Relaxed structures from a DFT study of HCO adsorbed on Rh(211)

They can include metastable forms and reference structures, such as a clean host or a free molecule. Learned potentials proposed many of the starting structures, and made any amorphous part.

A slab (CHORh72), relaxed in rev-vdW-DF2 with the first 36 atoms held:
75
Lattice="10.4379 0 0 -2.0876 10.227 0 0 0 25" pbc="T T F"
Rh 9.394 0.852 6
Rh 7.307 2.557 6
Rh 5.219 4.261 6
Rh 3.131 5.966 6
Rh 1.044 7.67 6
Rh -1.044 9.375 6
Rh 3.479 0 6.778
Rh 1.392 1.704 6.778
Rh -0.696 3.409 6.778
Rh 7.654 5.114 6.778
Rh 5.567 6.818 6.778
Rh 3.479 8.523 6.778
Rh 5.915 0.852 7.556
Rh 3.827 2.557 7.556
Rh 1.74 4.261 7.556
Rh -0.348 5.966 7.556
Rh 8.002 7.67 7.556
Rh 5.915 9.375 7.556
Rh 0 0 8.334
Rh 8.35 1.704 8.334
Rh 6.263 3.409 8.334
Rh 4.175 5.114 8.334
Rh 2.088 6.818 8.334
Rh 0 8.523 8.334
Rh 2.436 0.852 9.112
Rh 0.348 2.557 9.112
Rh 8.698 4.261 9.112
Rh 6.611 5.966 9.112
Rh 4.523 7.67 9.112
Rh 2.436 9.375 9.112
Rh 6.959 0 9.89
Rh 4.871 1.704 9.89
Rh 2.783 3.409 9.89
Rh 0.696 5.114 9.89
Rh -1.392 6.818 9.89
Rh 6.959 8.523 9.89
Rh 9.385 0.833 10.648
Rh 5.202 4.248 10.648
Rh 7.295 2.543 10.66
Rh 3.12 5.953 10.653
Rh 1.031 7.654 10.653
Rh -1.054 9.361 10.653
Rh 1.373 1.678 11.394
Rh 9.718 3.379 11.397
Rh 7.63 5.084 11.397
Rh 5.545 6.794 11.394
Rh 3.458 8.5 11.396
Rh 1.374 10.202 11.396
Rh 5.903 0.837 12.174
Rh 3.835 2.549 12.174
Rh 1.743 4.262 12.174
Rh -0.361 5.949 12.191
Rh 8.002 7.673 12.174
Rh 5.906 9.381 12.174
Rh 10.42 0.01 13.024
Rh 4.189 5.098 13.024
Rh 2.095 6.819 13.031
Rh -0.001 8.53 13.031
Rh 8.356 1.713 13.135
Rh 6.27 3.416 13.135
Rh 2.438 0.841 13.692
Rh 0.385 2.548 13.697
Rh 6.595 6 13.697
Rh 4.512 7.67 13.692
Rh 2.404 9.337 13.689
Rh 8.746 4.319 13.752
Rh 2.757 3.369 14.411
Rh 0.716 5.089 14.418
Rh 9.018 6.833 14.418
Rh 6.924 8.489 14.411
Rh 4.78 1.664 14.47
Rh 4.85 10.13 14.47
C 7.351 2.611 14.678
H 7.953 3.35 15.334
O 6.67 1.777 15.479

A slab (CHORh72), relaxed in rev-vdW-DF2 with the first 36 atoms held:
75
Lattice="10.4379 0 0 -2.0876 10.227 0 0 0 25" pbc="T T F"
Rh 9.394 0.852 6
Rh 7.307 2.557 6
Rh 5.219 4.261 6
Rh 3.131 5.966 6
Rh 1.044 7.67 6
Rh -1.044 9.375 6
Rh 3.479 0 6.778
Rh 1.392 1.704 6.778
Rh -0.696 3.409 6.778
Rh 7.654 5.114 6.778
Rh 5.567 6.818 6.778
Rh 3.479 8.523 6.778
Rh 5.915 0.852 7.556
Rh 3.827 2.557 7.556
Rh 1.74 4.261 7.556
Rh -0.348 5.966 7.556
Rh 8.002 7.67 7.556
Rh 5.915 9.375 7.556
Rh 0 0 8.334
Rh 8.35 1.704 8.334
Rh 6.263 3.409 8.334
Rh 4.175 5.114 8.334
Rh 2.088 6.818 8.334
Rh 0 8.523 8.334
Rh 2.436 0.852 9.112
Rh 0.348 2.557 9.112
Rh 8.698 4.261 9.112
Rh 6.611 5.966 9.112
Rh 4.523 7.67 9.112
Rh 2.436 9.375 9.112
Rh 6.959 0 9.89
Rh 4.871 1.704 9.89
Rh 2.783 3.409 9.89
Rh 0.696 5.114 9.89
Rh -1.392 6.818 9.89
Rh 6.959 8.523 9.89
Rh 9.394 0.826 10.681
Rh 7.294 2.543 10.651
Rh 5.204 4.244 10.654
Rh 3.119 5.953 10.653
Rh 1.032 7.655 10.652
Rh -1.052 9.353 10.65
Rh 1.373 1.679 11.396
Rh 9.721 3.388 11.394
Rh 7.634 5.09 11.403
Rh 5.549 6.792 11.393
Rh 3.458 8.494 11.4
Rh 1.361 10.189 11.408
Rh 5.906 0.849 12.172
Rh 3.827 2.562 12.172
Rh 1.738 4.269 12.174
Rh -0.358 5.966 12.178
Rh 7.996 7.668 12.164
Rh 5.902 9.374 12.177
Rh 8.344 1.691 13.024
Rh 6.262 3.409 13.031
Rh 4.165 5.128 13.028
Rh 2.064 6.828 13.027
Rh 0.018 0.036 13.07
Rh 0.001 8.56 13.177
Rh 2.472 0.907 13.699
Rh 0.341 2.587 13.697
Rh 8.678 4.212 13.695
Rh 6.585 5.933 13.698
Rh 4.533 7.666 13.694
Rh 2.453 9.37 13.704
Rh 4.86 1.682 14.416
Rh 2.758 3.404 14.414
Rh 0.652 5.075 14.413
Rh 9.005 6.779 14.419
Rh 6.88 8.443 14.434
Rh 4.826 10.195 14.416
C -0.855 8.634 15.046
O -1.871 9.504 15.159
H -0.17 8.658 15.917

A slab (CHORh72), relaxed in rev-vdW-DF2 with the first 36 atoms held:
75
Lattice="10.4379 0 0 -2.0876 10.227 0 0 0 25" pbc="T T F"
Rh 9.394 0.852 6
Rh 7.307 2.557 6
Rh 5.219 4.261 6
Rh 3.131 5.966 6
Rh 1.044 7.67 6
Rh -1.044 9.375 6
Rh 3.479 0 6.778
Rh 1.392 1.704 6.778
Rh -0.696 3.409 6.778
Rh 7.654 5.114 6.778
Rh 5.567 6.818 6.778
Rh 3.479 8.523 6.778
Rh 5.915 0.852 7.556
Rh 3.827 2.557 7.556
Rh 1.74 4.261 7.556
Rh -0.348 5.966 7.556
Rh 8.002 7.67 7.556
Rh 5.915 9.375 7.556
Rh 0 0 8.334
Rh 8.35 1.704 8.334
Rh 6.263 3.409 8.334
Rh 4.175 5.114 8.334
Rh 2.088 6.818 8.334
Rh 0 8.523 8.334
Rh 2.436 0.852 9.112
Rh 0.348 2.557 9.112
Rh 8.698 4.261 9.112
Rh 6.611 5.966 9.112
Rh 4.523 7.67 9.112
Rh 2.436 9.375 9.112
Rh 6.959 0 9.89
Rh 4.871 1.704 9.89
Rh 2.783 3.409 9.89
Rh 0.696 5.114 9.89
Rh -1.392 6.818 9.89
Rh 6.959 8.523 9.89
Rh 9.377 0.837 10.657
Rh 7.294 2.542 10.656
Rh 5.209 4.248 10.657
Rh 3.119 5.952 10.655
Rh 1.034 7.657 10.661
Rh -1.053 9.361 10.658
Rh 1.369 1.683 11.397
Rh 9.72 3.389 11.4
Rh 7.637 5.093 11.402
Rh 5.549 6.794 11.401
Rh 3.466 8.499 11.397
Rh 1.377 10.207 11.393
Rh 5.919 0.845 12.18
Rh 3.826 2.556 12.177
Rh 1.731 4.264 12.18
Rh -0.35 5.967 12.175
Rh 8.003 7.67 12.176
Rh 5.932 9.358 12.215
Rh 8.351 1.7 13.037
Rh 6.262 3.41 13.04
Rh 4.169 5.112 13.039
Rh 2.085 6.818 13.043
Rh -0.005 8.517 13.04
Rh -2.086 10.225 13.029
Rh 2.429 0.848 13.694
Rh 0.34 2.551 13.696
Rh 8.691 4.241 13.699
Rh 6.593 5.949 13.697
Rh 4.507 7.662 13.694
Rh 2.418 9.368 13.693
Rh 4.834 1.663 14.415
Rh 2.746 3.366 14.414
Rh 0.661 5.075 14.415
Rh 4.817 10.195 14.415
Rh 8.994 6.789 14.499
Rh 6.916 8.511 14.466
C 8.544 7.421 16.246
O 7.599 8.219 16.445
H -1.299 7.095 17.13

A slab (CHORh72), relaxed in rev-vdW-DF2 with the first 36 atoms held:
75
Lattice="10.4379 0 0 -2.0876 10.227 0 0 0 25" pbc="T T F"
Rh 9.394 0.852 6
Rh 7.307 2.557 6
Rh 5.219 4.261 6
Rh 3.131 5.966 6
Rh 1.044 7.67 6
Rh -1.044 9.375 6
Rh 3.479 0 6.778
Rh 1.392 1.704 6.778
Rh -0.696 3.409 6.778
Rh 7.654 5.114 6.778
Rh 5.567 6.818 6.778
Rh 3.479 8.523 6.778
Rh 5.915 0.852 7.556
Rh 3.827 2.557 7.556
Rh 1.74 4.261 7.556
Rh -0.348 5.966 7.556
Rh 8.002 7.67 7.556
Rh 5.915 9.375 7.556
Rh 0 0 8.334
Rh 8.35 1.704 8.334
Rh 6.263 3.409 8.334
Rh 4.175 5.114 8.334
Rh 2.088 6.818 8.334
Rh 0 8.523 8.334
Rh 2.436 0.852 9.112
Rh 0.348 2.557 9.112
Rh 8.698 4.261 9.112
Rh 6.611 5.966 9.112
Rh 4.523 7.67 9.112
Rh 2.436 9.375 9.112
Rh 6.959 0 9.89
Rh 4.871 1.704 9.89
Rh 2.783 3.409 9.89
Rh 0.696 5.114 9.89
Rh -1.392 6.818 9.89
Rh 6.959 8.523 9.89
Rh 9.388 0.838 10.656
Rh 7.294 2.539 10.655
Rh 5.209 4.246 10.657
Rh 3.126 5.956 10.658
Rh 1.038 7.655 10.659
Rh -1.05 9.359 10.659
Rh 1.381 1.686 11.388
Rh 9.726 3.381 11.395
Rh 7.636 5.09 11.393
Rh 5.548 6.796 11.406
Rh 3.465 8.5 11.404
Rh 1.383 10.202 11.396
Rh 5.933 0.832 12.195
Rh 3.832 2.551 12.175
Rh 1.746 4.26 12.18
Rh -0.343 5.96 12.174
Rh 7.986 7.672 12.186
Rh 5.918 9.369 12.182
Rh 0.006 0.01 13.028
Rh 8.351 1.694 13.031
Rh 6.268 3.393 13.03
Rh 4.178 5.107 13.042
Rh 2.1 6.816 13.043
Rh 0.003 8.519 13.041
Rh 2.422 0.845 13.69
Rh 0.349 2.546 13.695
Rh 8.706 4.239 13.691
Rh 6.623 5.908 13.68
Rh 2.418 9.372 13.691
Rh 4.51 7.641 13.806
Rh 4.823 1.68 14.412
Rh 2.754 3.359 14.416
Rh 0.664 5.066 14.416
Rh 9.033 6.752 14.409
Rh 6.896 0.021 14.46
Rh 6.987 8.421 14.463
C 5.325 7.965 15.64
O 5.186 9.149 16.162
H 5.349 7.115 16.35

A slab (CHORh72), relaxed in rev-vdW-DF2 with the first 36 atoms held:
75
Lattice="10.4379 0 0 -2.0876 10.227 0 0 0 25" pbc="T T F"
Rh 9.394 0.852 6
Rh 7.307 2.557 6
Rh 5.219 4.261 6
Rh 3.131 5.966 6
Rh 1.044 7.67 6
Rh -1.044 9.375 6
Rh 3.479 0 6.778
Rh 1.392 1.704 6.778
Rh -0.696 3.409 6.778
Rh 7.654 5.114 6.778
Rh 5.567 6.818 6.778
Rh 3.479 8.523 6.778
Rh 5.915 0.852 7.556
Rh 3.827 2.557 7.556
Rh 1.74 4.261 7.556
Rh -0.348 5.966 7.556
Rh 8.002 7.67 7.556
Rh 5.915 9.375 7.556
Rh 0 0 8.334
Rh 8.35 1.704 8.334
Rh 6.263 3.409 8.334
Rh 4.175 5.114 8.334
Rh 2.088 6.818 8.334
Rh 0 8.523 8.334
Rh 2.436 0.852 9.112
Rh 0.348 2.557 9.112
Rh 8.698 4.261 9.112
Rh 6.611 5.966 9.112
Rh 4.523 7.67 9.112
Rh 2.436 9.375 9.112
Rh 6.959 0 9.89
Rh 4.871 1.704 9.89
Rh 2.783 3.409 9.89
Rh 0.696 5.114 9.89
Rh -1.392 6.818 9.89
Rh 6.959 8.523 9.89
Rh 9.384 0.842 10.66
Rh 7.295 2.545 10.658
Rh 5.213 4.252 10.658
Rh 3.124 5.958 10.658
Rh 1.034 7.656 10.658
Rh -1.052 9.363 10.66
Rh 1.376 1.685 11.387
Rh 9.719 3.387 11.395
Rh 7.639 5.091 11.394
Rh 5.552 6.8 11.421
Rh 3.46 8.502 11.394
Rh 1.374 10.2 11.394
Rh 5.916 0.846 12.179
Rh 3.823 2.552 12.174
Rh 1.736 4.256 12.174
Rh -0.355 5.966 12.179
Rh 7.996 7.668 12.182
Rh 5.914 9.368 12.182
Rh 8.348 1.707 13.041
Rh 6.258 3.414 13.035
Rh 4.153 5.086 13.018
Rh 2.094 6.814 13.035
Rh 0.003 8.521 13.041
Rh 8.344 10.219 13.046
Rh 2.418 0.838 13.691
Rh 0.337 2.537 13.691
Rh 8.679 4.261 13.69
Rh 2.438 9.356 13.69
Rh 6.571 5.951 13.798
Rh 4.516 7.628 13.799
Rh 6.902 0.003 14.417
Rh 4.826 1.663 14.411
Rh 2.735 3.35 14.416
Rh 0.664 5.061 14.411
Rh -1.377 6.763 14.417
Rh 6.984 8.554 14.442
C 5.503 6.739 15.419
H 4.902 6 15.99
O 6.194 7.585 16.108
